Relaxed structures: Fm-3m Pb(111) on P63/mmc MoS2(0001)

3 cells of Pb(111) on 4 of MoS2(0001), with [11-2] along [11-20]; the film is strained by +4.5% and +4.5% in the plane and −5.0% along its normal. The learned potential PET-MAD placed the film on the substrate, for up to three pairs of terminations. DFT then relaxed up to 6 Å on each side of the interface, with the rest of the substrate held and the rest of the film rigid, and the same atoms of each slab alone.

The interface (Mo16Pb15S32), relaxed in r2SCAN+rVV10:
63
Lattice="6.3495 0 0 -3.1748 5.4989 0 0 0 50.4" pbc="T T F"
S 1.586 0.918 7.446
S 4.761 0.918 7.446
S -0.001 3.667 7.446
S 3.174 3.667 7.446
Mo -0.002 1.833 9.002
Mo 3.173 1.833 9.002
Mo -1.59 4.583 9.002
Mo 1.585 4.583 9.002
S 1.585 0.918 10.558
S 4.76 0.918 10.558
S -0.002 3.668 10.558
S 3.173 3.668 10.558
S 0 1.833 13.607
S 3.175 1.833 13.607
S -1.587 4.582 13.607
S 1.587 4.582 13.607
Mo 1.587 0.916 15.163
Mo 4.762 0.916 15.163
Mo 0 3.666 15.163
Mo 3.175 3.666 15.163
S 0 1.833 16.719
S 3.175 1.833 16.719
S -1.587 4.582 16.719
S 1.587 4.582 16.719
S 1.587 0.916 19.809
S 4.762 0.916 19.809
S 0 3.666 19.809
S 3.175 3.666 19.809
Mo 0 1.833 21.364
Mo 3.175 1.833 21.364
Mo -1.587 4.582 21.364
Mo 1.587 4.582 21.364
S 1.587 0.916 22.92
S 4.762 0.916 22.92
S 0 3.666 22.92
S 3.175 3.666 22.92
S 0.004 1.837 25.963
S 3.18 1.84 25.964
S -1.58 4.587 25.965
S 1.593 4.588 25.963
Mo 1.592 0.924 27.518
Mo 4.766 0.92 27.52
Mo 0.01 3.669 27.52
Mo 3.178 3.674 27.519
S 0.003 1.835 29.079
S 3.178 1.841 29.08
S -1.577 4.588 29.072
S 1.593 4.588 29.086
Pb 4.006 0.94 32.231
Pb 0.851 2.722 32.226
Pb -2.3 4.589 32.245
Pb 3.036 2.861 34.847
Pb -0.123 4.694 34.841
Pb -0.141 1.048 34.857
Pb 2.042 1.135 37.596
Pb -1.133 2.968 37.596
Pb 2.042 4.801 37.596
Pb 4.155 1.134 40.39
Pb 0.981 2.967 40.39
Pb -2.194 4.8 40.39
Pb -0.074 1.14 42.99
Pb 3.101 2.973 42.99
Pb -0.074 4.806 42.99

The strained slab of Fm-3m Pb(111) alone (Pb15), relaxed in r2SCAN+rVV10:
15
Lattice="6.3495 0 0 -3.1748 5.4989 0 0 0 24" pbc="T T F"
Pb 4.03 0.909 6.642
Pb 0.855 2.742 6.642
Pb -2.32 4.575 6.642
Pb -0.16 0.983 9.209
Pb 3.014 2.816 9.209
Pb -0.16 4.649 9.209
Pb 1.966 0.999 11.974
Pb -1.209 2.832 11.974
Pb 1.965 4.665 11.974
Pb 4.079 0.998 14.768
Pb 0.904 2.831 14.768
Pb -2.271 4.664 14.768
Pb -0.151 1.004 17.368
Pb 3.024 2.837 17.368
Pb -0.151 4.67 17.368
